Relaxed crystal structures

GdNi (Cmcm), relaxed in PBE:
{"group": "Cmcm", "cell": {"a": 3.747, "b": 10.371, "c": 4.24}, "sites": [["Gd", "4c", 0, 0.1382, 0.25], ["Ni", "4c", 0, 0.4272, 0.25]]}

Gd3Ni (Pnma), relaxed in PBE:
{"group": "Pnma", "cell": {"a": 6.955, "b": 9.741, "c": 6.342}, "sites": [["Gd", "4c", 0.0323, 0.25, 0.857], ["Gd", "8d", 0.1772, 0.0671, 0.3238], ["Ni", "4c", 0.8868, 0.25, 0.4398]]}

Gd3Ni2 (C2/m), relaxed in PBE:
{"group": "C2/m", "cell": {"a": 13.404, "b": 3.734, "c": 9.683, "beta": 106.62}, "sites": [["Gd", "4i", 0.1313, 0, 0.9982], ["Gd", "4i", 0.4014, 0, 0.3259], ["Gd", "4i", 0.1438, 0, 0.3675], ["Ni", "4i", 0.5357, 0, 0.1424], ["Ni", "4i", 0.7425, 0, 0.2259]]}

Gd4Ni3 (I-43d), relaxed in PBE:
{"group": "I-43d", "cell": {"a": 8.573}, "sites": [["Gd", "16c", 0.0582, 0.0582, 0.0582], ["Ni", "12a", 0.375, 0, 0.25]]}

Gd3Ni2 (Pnma), relaxed in PBE:
{"group": "Pnma", "cell": {"a": 7.839, "b": 3.817, "c": 15.802}, "sites": [["Gd", "4c", 0.0243, 0.25, 0.4003], ["Gd", "4c", 0.1692, 0.25, 0.7745], ["Gd", "4c", 0.8664, 0.25, 0.9316], ["Ni", "4c", 0.1081, 0.25, 0.2116], ["Ni", "4c", 0.2447, 0.25, 0.9539]]}

GdNi (P63/mmc), relaxed in PBE:
{"group": "P6_3/mmc", "cell": {"a": 3.731, "c": 7.286}, "sites": [["Gd", "2a", 0, 0, 0], ["Ni", "2c", "1/3", "2/3", 0.25]]}

Gd3Ni2 (Pnma), relaxed in PBE:
{"group": "Pnma", "cell": {"a": 11.098, "b": 3.8, "c": 11.229}, "sites": [["Gd", "4c", 0.0552, 0.25, 0.8677], ["Gd", "4c", 0.8825, 0.25, 0.5662], ["Gd", "4c", 0.2186, 0.25, 0.1851], ["Ni", "4c", 0.9822, 0.25, 0.3164], ["Ni", "4c", 0.3125, 0.25, 0.4993]]}

Gd3Ni2 (P-4c2), relaxed in PBE:
{"group": "P-4c2", "cell": {"a": 6.812, "c": 9.991}, "sites": [["Ni", "2b", 0.5, 0.5, 0.25], ["Ni", "2c", 0, 0, 0], ["Ni", "4i", 0, 0.5, 0.1479], ["Gd", "4f", 0.1936, 0.1936, 0.75], ["Gd", "8j", 0.3243, 0.2249, 0.0821]]}

Gd3Ni2 (Cmcm), relaxed in PBE:
{"group": "Cmcm", "cell": {"a": 3.844, "b": 12.739, "c": 9.954}, "sites": [["Gd", "4c", 0, 0.4046, 0.25], ["Gd", "8f", 0, 0.1427, 0.0687], ["Ni", "4c", 0, 0.7452, 0.25], ["Ni", "4b", 0, 0.5, 0]]}

Gd3Ni2 (Pnma), relaxed in PBE:
{"group": "Pnma", "cell": {"a": 7.282, "b": 10.136, "c": 6.659}, "sites": [["Gd", "4c", 0.0564, 0.25, 0.8395], ["Gd", "8d", 0.1754, 0.0766, 0.3318], ["Ni", "4c", 0.8857, 0.25, 0.4476], ["Ni", "4a", 0, 0, 0]]}

Gd5Ni3 (P63/mcm), relaxed in PBE:
{"group": "P6_3/mcm", "cell": {"a": 8.206, "c": 6.356}, "sites": [["Gd", "4d", "1/3", "2/3", 0], ["Gd", "6g", 0.2482, 0, 0.25], ["Ni", "6g", 0.6044, 0, 0.25]]}

Gd2Ni (Pnma), relaxed in PBE:
{"group": "Pnma", "cell": {"a": 6.994, "b": 4.815, "c": 8.577}, "sites": [["Gd", "4c", 0.8588, 0.25, 0.0877], ["Gd", "4c", 0.9882, 0.25, 0.6655], ["Ni", "4c", 0.2585, 0.25, 0.0876]]}
